Relaxed structures: P-6m2 WN(10-12) on Pm-3m KMgH3(100)

2 cells of WN(10-12) on 2 of KMgH3(100), with [1-210] along [011]; the film is strained by −1.2% and −1.6% in the plane and +1.6% along its normal. The learned potential PET-MAD placed the film on the substrate, for up to three pairs of terminations. DFT then relaxed up to 6 Å on each side of the interface, with the rest of the substrate held and the rest of the film rigid, and the same atoms of each slab alone.

The strained slab of P-6m2 WN(10-12) alone (20 N and 20 W atoms), relaxed in r2SCAN+rVV10:
40
Lattice="3.9735 3.9735 0 -3.9735 3.9735 0 0 0 25.6" pbc="T T F"
W 0.927 0.961 6.913
W 2.914 2.948 6.913
N 0.844 3.031 7.597
N 2.83 5.018 7.597
W -0.585 4.459 7.975
W 1.402 6.446 7.975
N -2.535 4.423 8.82
N -0.548 6.41 8.82
W -0.092 1.98 9.237
W 1.895 3.967 9.237
N -0.078 3.953 10.111
N 1.909 5.94 10.111
W -1.563 5.438 10.504
W 0.424 7.424 10.504
N 0.422 1.466 11.296
N 2.409 3.453 11.296
W -1.082 2.969 11.792
W 0.905 4.955 11.792
N -1.086 4.96 12.616
N 0.9 6.947 12.616
W 1.393 2.481 13.038
W 3.38 4.467 13.038
N -0.601 2.488 13.874
N 1.386 4.474 13.874
W -2.106 3.994 14.298
W -0.12 5.981 14.298
N 1.872 2.003 15.177
N 3.858 3.99 15.177
W 0.401 3.475 15.515
W 2.387 5.461 15.515
N -1.597 3.483 16.307
N 0.39 5.47 16.307
W 0.86 1.032 16.87
W 2.846 3.019 16.87
N 0.877 3.002 17.503
N 2.863 4.989 17.503
W -0.577 4.459 17.941
W 1.41 6.446 17.941
N -2.379 4.277 18.679
N -0.393 6.264 18.679
